Relaxed structures: I4/mmm In(101) on Pm-3m YPd3(111)

3 cells of In(101) on 1 of YPd3(111), with [13-1] along [10-1]; the film is strained by +0.8% and +0.2% in the plane and −0.7% along its normal. The learned potential PET-MAD placed the film on the substrate, for up to three pairs of terminations. DFT then relaxed up to 6 Å on each side of the interface, with the rest of the substrate held and the rest of the film rigid, and the same atoms of each slab alone.

The interface (In15Pd15Y5), relaxed in r2SCAN+rVV10:
35
Lattice="5.7742 0 0 -2.8871 5.0006 0 0 0 35.84" pbc="T T F"
Y 0.001 3.341 6.514
Pd 1.441 0.837 6.624
Pd 4.325 0.841 6.624
Pd 2.886 3.338 6.624
Y 5.77 0.002 8.924
Pd -1.433 2.512 8.904
Pd 1.431 2.51 8.905
Pd -0.003 4.99 8.905
Pd 0 1.667 11.261
Y 2.887 1.667 11.261
Pd -1.443 4.167 11.261
Pd 1.444 4.167 11.261
Pd 1.438 0.822 13.624
Pd 4.352 0.822 13.633
Y 0.007 3.333 13.566
Pd 2.896 3.348 13.626
Pd 1.499 2.473 15.926
Pd 4.32 2.475 15.941
Pd 2.907 0.035 15.952
Y -2.857 4.991 16.019
In 0.033 3.32 18.056
In 2.899 1.686 18.178
In 5.545 0.025 19.261
In 0.797 2.974 20.99
In 3.648 1.698 21.201
In -1.616 4.794 21.762
In 0.385 1.466 24.148
In 3.272 3.133 24.148
In 0.385 4.8 24.148
In 2.323 1.44 26.755
In -0.564 3.106 26.755
In 2.323 4.773 26.755
In 4.259 1.432 29.449
In 1.372 3.099 29.449
In -1.515 4.766 29.449

The strained slab of I4/mmm In(101) alone (In15), relaxed in r2SCAN+rVV10:
15
Lattice="5.7742 0 0 -2.8871 5.0006 0 0 0 24" pbc="T T F"
In 2.33 1.426 6.547
In -0.558 3.092 6.548
In 2.33 4.758 6.546
In 4.211 1.342 9.318
In 1.324 3.009 9.317
In -1.563 4.676 9.318
In 0.401 1.439 11.989
In 3.288 3.106 11.989
In 0.401 4.773 11.989
In 2.338 1.413 14.596
In -0.549 3.079 14.596
In 2.338 4.746 14.596
In 4.275 1.405 17.29
In 1.388 3.072 17.29
In -1.499 4.739 17.29
